Relaxed crystal structures

CsTl2I2Cl (I4/mmm), relaxed in r2SCAN+rVV10:
{"group": "I4/mmm", "cell": {"a": 4.88, "c": 21.01}, "sites": [["Cs", "2a", 0, 0, 0], ["Tl", "4e", 0, 0, 0.3425], ["I", "4e", 0, 0, 0.1786], ["Cl", "2b", 0, 0, 0.5]]}

CsAuBr2Cl (I4/mmm), relaxed in r2SCAN+rVV10:
{"group": "I4/mmm", "cell": {"a": 7.652, "c": 10.895}, "sites": [["Cs", "4d", 0, 0.5, 0.25], ["Au", "2a", 0, 0, 0], ["Au", "2b", 0, 0, 0.5], ["Br", "8h", 0.2299, 0.2299, 0], ["Cl", "4e", 0, 0, 0.2873]]}

CsAuCl2F (I4/mmm), relaxed in PBE:
{"group": "I4/mmm", "cell": {"a": 7.47, "c": 10.408}, "sites": [["Cs", "4d", 0, 0.5, 0.25], ["Au", "2a", 0, 0, 0], ["Au", "2b", 0, 0, 0.5], ["Cl", "8h", 0.2241, 0.2241, 0], ["F", "4e", 0, 0, 0.3073]]}

CsPbBrCl2 (P4/mmm), relaxed in r2SCAN+rVV10:
{"group": "P4/mmm", "cell": {"a": 5.624, "c": 5.896}, "sites": [["Pb", "1a", 0, 0, 0], ["Cs", "1d", 0.5, 0.5, 0.5], ["Br", "1b", 0, 0, 0.5], ["Cl", "2f", 0, 0.5, 0]]}

CsPbClF2 (P4/mbm), relaxed in r2SCAN+rVV10:
{"group": "P4/mbm", "cell": {"a": 6.751, "c": 5.731}, "sites": [["Pb", "2a", 0, 0, 0], ["Cs", "2c", 0, 0.5, 0.5], ["Cl", "2b", 0, 0, 0.5], ["F", "4g", 0.199, 0.699, 0]]}

CsRbAu2Cl6 (I-4m2), relaxed in r2SCAN+rVV10:
{"group": "I-4m2", "cell": {"a": 7.296, "c": 10.719}, "sites": [["Cs", "2c", 0, 0.5, 0.25], ["Rb", "2d", 0, 0.5, 0.75], ["Au", "2a", 0, 0, 0], ["Au", "2b", 0, 0, 0.5], ["Cl", "8g", 0.2273, 0.2273, 0], ["Cl", "4e", 0, 0, 0.284]]}
